Relaxed structures: P6422 TaSi2(0001) on Fm-3m CaS(100)

5 cells of TaSi2(0001) on 6 of CaS(100), with [1-100] along [011]; the film is strained by +1.2% and −2.6% in the plane and +0.5% along its normal. The learned potential PET-MAD placed the film on the substrate, for up to three pairs of terminations. DFT then relaxed up to 6 Å on each side of the interface, with the rest of the substrate held and the rest of the film rigid, and the same atoms of each slab alone.

The interface (42 Ca, 42 S, 60 Si and 30 Ta atoms), relaxed in r2SCAN+rVV10:
174
Lattice="-8.0386 0 0 -4.0193 -12.0579 0 0 0 44.8" pbc="T T F"
S -10.045 -10.05 7.035
S -6.026 -10.05 7.035
S -10.045 -6.031 7.035
S -6.026 -6.031 7.035
S -6.026 -2.012 7.035
S -2.006 -2.012 7.035
Ca -8.035 -8.041 7.117
Ca -4.016 -8.041 7.117
Ca -8.035 -4.022 7.117
Ca -4.016 -4.022 7.117
Ca -8.035 -0.003 7.117
Ca -4.016 -0.003 7.117
Ca -10.046 -10.049 9.875
Ca -6.027 -10.049 9.875
S -8.038 -8.039 9.91
S -4.019 -8.039 9.91
Ca -10.046 -6.03 9.875
Ca -6.027 -6.03 9.875
S -8.038 -4.02 9.91
S -4.019 -4.02 9.91
Ca -6.027 -2.01 9.875
Ca -2.007 -2.01 9.875
S -4.019 -0.001 9.91
S 0 -0.001 9.91
S -10.048 -10.048 12.733
S -6.029 -10.048 12.733
Ca -8.039 -8.039 12.733
Ca -4.019 -8.039 12.733
S -6.029 -6.029 12.733
S -2.01 -6.029 12.733
Ca -8.039 -4.019 12.733
Ca -4.019 -4.019 12.733
S -6.029 -2.01 12.733
S -2.01 -2.01 12.733
Ca -4.019 0 12.733
Ca 0 0 12.733
Ca -10.048 -10.048 15.575
Ca -6.029 -10.048 15.575
S -8.039 -8.039 15.575
S -4.019 -8.039 15.575
Ca -6.029 -6.029 15.575
Ca -2.01 -6.029 15.575
S -8.039 -4.019 15.575
S -4.019 -4.019 15.575
Ca -6.029 -2.01 15.575
Ca -2.01 -2.01 15.575
S -4.019 0 15.575
S 0 0 15.575
S -10.048 -10.048 18.417
S -6.029 -10.048 18.417
Ca -8.039 -8.039 18.417
Ca -4.019 -8.039 18.417
S -6.029 -6.029 18.417
S -2.01 -6.029 18.417
Ca -8.039 -4.019 18.417
Ca -4.019 -4.019 18.417
S -6.029 -2.01 18.417
S -2.01 -2.01 18.417
Ca -4.019 0 18.417
Ca 0 0 18.417
Ca -10.049 -10.047 21.228
Ca -6.029 -10.047 21.151
S -8.075 -8.021 21.218
S -3.984 -8.02 21.235
S -8.002 -0.015 21.217
S -4.056 -0.016 21.234
Ca -6.027 -6.065 21.297
Ca -2.013 -6.011 21.277
S -8.039 -4.019 21.287
S -4.02 -4.018 21.311
Ca -6.026 -2.026 21.276
Ca -2.012 -1.972 21.296
S -6.03 -10.047 23.775
Ca -4.049 -11.946 24.029
Ca -8.011 -8.147 24.03
Ca -8.027 -11.961 24.061
S -10.049 -10.046 24.125
Ca -4.033 -8.133 24.062
Ca -8.04 -4.016 24.098
S -6.039 -6.253 24.188
S -2.009 -5.936 24.234
Ca -4.019 -4.016 24.157
S -6.031 -2.096 24.232
S -2.001 -1.782 24.183
Si -4.765 -10.208 26.738
Si -7.295 -9.877 26.739
Ta -10.05 -10.042 26.754
Ta -2.026 -5.339 26.797
Ta -6.016 -2.688 26.795
Si -8.712 -7.715 26.92
Ta -6.007 -7.441 26.866
Si -7.32 -5.069 26.889
Si -4.745 -5.094 26.935
Si -8.762 -2.954 26.888
Si -3.296 -2.929 26.933
Ta -2.035 -0.581 26.869
Si -7.37 -0.312 26.92
Si -3.346 -7.744 26.966
Si -4.696 -0.282 26.966
Si -6.76 -11.251 28.99
Si -5.301 -8.831 28.989
Si -9.314 -6.411 29.039
Si -6.766 -1.614 29.039
Si -9.332 -11.188 29.061
Ta -4.044 -11.233 29.13
Si -10.768 -8.895 29.06
Ta -8.018 -8.849 29.13
Si -6.76 -6.424 29.055
Ta -4.022 -6.417 29.113
Si -2.727 -4.064 29.066
Si -5.315 -3.96 29.066
Ta -4.019 -1.607 29.114
Si -1.281 -1.601 29.056
Ta -8.04 -4.012 29.173
Ta -6.031 -10.041 31.248
Si -8.681 -10.109 31.283
Si -3.38 -9.972 31.282
Si -4.668 -7.716 31.257
Ta -10.05 -7.636 31.251
Si -7.391 -7.557 31.271
Si -8.69 -5.3 31.287
Ta -6.032 -5.21 31.258
Si -3.379 -5.147 31.278
Si -4.662 -2.877 31.279
Ta -2.01 -2.814 31.258
Si -7.391 -2.724 31.286
Si -0.651 -0.467 31.272
Ta -6.032 -0.388 31.251
Si -3.374 -0.308 31.256
Si -7.385 -10.099 33.47
Ta -10.05 -10.041 33.486
Si -4.675 -9.98 33.468
Si -3.365 -7.688 33.47
Si -8.695 -7.569 33.468
Ta -6.031 -7.63 33.486
Si -7.385 -5.276 33.47
Si -4.675 -5.157 33.468
Ta -2.012 -5.218 33.486
Si -3.365 -2.865 33.47
Ta -6.031 -2.807 33.486
Si -8.695 -2.745 33.468
Si -7.385 -0.453 33.47
Ta -2.012 -0.395 33.486
Si -4.675 -0.334 33.468
Si -9.323 -11.248 35.642
Si -6.762 -11.246 35.645
Ta -4.024 -11.248 35.639
Si -10.781 -8.835 35.645
Ta -8.043 -8.836 35.639
Si -5.303 -8.837 35.642
Si -9.323 -6.425 35.642
Si -6.762 -6.423 35.645
Ta -4.024 -6.425 35.639
Ta -8.043 -4.013 35.639
Si -5.303 -4.014 35.642
Si -2.743 -4.012 35.645
Si -6.762 -1.6 35.645
Ta -4.024 -1.601 35.639
Si -1.284 -1.602 35.642
Ta -6.029 -10.041 37.745
Ta -10.048 -7.63 37.745
Ta -6.029 -5.218 37.745
Ta -2.01 -2.807 37.745
Ta -6.029 -0.395 37.745
Si -8.755 -10.081 37.848
Si -4.736 -7.67 37.848
Si -8.755 -5.258 37.848
Si -4.736 -2.846 37.848
Si -0.716 -0.435 37.848
Si -11.343 -10.005 37.851
Si -7.324 -7.593 37.851
Si -3.304 -5.181 37.851
Si -7.324 -2.77 37.851
Si -3.304 -0.358 37.851

The strained slab of P6422 TaSi2(0001) alone (60 Si and 30 Ta atoms), relaxed in r2SCAN+rVV10:
90
Lattice="-8.0386 0 0 -4.0193 -12.0579 0 0 0 24" pbc="T T F"
Si -8.754 -7.958 6.273
Si -7.309 -4.905 6.302
Si -7.415 -10.067 6.405
Si -3.29 -7.508 6.371
Si -4.741 -5.295 6.385
Si -8.66 -2.779 6.417
Si -4.822 -10.003 6.476
Si -3.224 -2.944 6.5
Si -7.328 -0.469 6.458
Si -4.782 -0.263 6.47
Ta -10.177 -10.1 6.624
Ta -6.103 -7.628 6.586
Ta -1.918 -5.221 6.598
Ta -5.905 -2.723 6.618
Ta -2.046 -0.423 6.586
Si -6.798 -11.255 8.676
Si -9.325 -11.237 8.717
Ta -4.046 -11.247 8.709
Si -10.819 -8.822 8.685
Ta -8.06 -8.841 8.716
Si -5.321 -8.814 8.684
Si -9.306 -6.429 8.69
Si -6.777 -6.418 8.674
Ta -4.024 -6.425 8.704
Ta -8.023 -4.004 8.725
Si -5.266 -4.025 8.679
Si -2.725 -4.047 8.704
Si -6.772 -1.6 8.708
Ta -4.008 -1.606 8.696
Si -1.256 -1.597 8.682
Si -8.699 -10.101 10.896
Ta -6.037 -10.042 10.878
Si -3.373 -9.985 10.884
Si -4.68 -7.69 10.892
Ta -10.054 -7.633 10.89
Si -7.388 -7.562 10.881
Si -8.698 -5.284 10.886
Ta -6.035 -5.214 10.886
Si -3.374 -5.164 10.896
Si -4.676 -2.863 10.881
Ta -2.013 -2.811 10.882
Si -7.386 -2.743 10.895
Si -0.661 -0.457 10.889
Ta -6.036 -0.394 10.894
Si -3.373 -0.338 10.884
Si -7.389 -10.101 13.095
Ta -10.054 -10.042 13.11
Si -4.679 -9.981 13.092
Si -3.369 -7.689 13.095
Si -8.698 -7.57 13.092
Ta -6.035 -7.631 13.11
Si -7.389 -5.277 13.095
Si -4.679 -5.158 13.092
Ta -2.015 -5.219 13.11
Si -3.369 -2.866 13.095
Ta -6.035 -2.808 13.11
Si -8.698 -2.746 13.092
Si -7.389 -0.454 13.095
Ta -2.015 -0.396 13.11
Si -4.679 -0.335 13.092
Si -9.327 -11.249 15.266
Si -6.766 -11.248 15.27
Ta -4.027 -11.249 15.264
Si -10.785 -8.836 15.27
Ta -8.047 -8.837 15.264
Si -5.307 -8.838 15.266
Si -9.327 -6.426 15.266
Si -6.766 -6.424 15.27
Ta -4.027 -6.426 15.264
Ta -8.047 -4.014 15.264
Si -5.307 -4.015 15.266
Si -2.747 -4.013 15.27
Si -6.766 -1.601 15.27
Ta -4.027 -1.602 15.264
Si -1.288 -1.603 15.266
Ta -6.033 -10.042 17.37
Ta -10.052 -7.631 17.37
Ta -6.033 -5.219 17.37
Ta -2.014 -2.808 17.37
Ta -6.033 -0.396 17.37
Si -8.759 -10.082 17.472
Si -11.347 -10.006 17.475
Si -4.739 -7.671 17.472
Si -7.328 -7.594 17.475
Si -8.759 -5.259 17.472
Si -3.308 -5.183 17.475
Si -7.328 -2.771 17.475
Si -4.739 -2.848 17.472
Si -3.308 -0.359 17.475
Si -0.72 -0.436 17.472
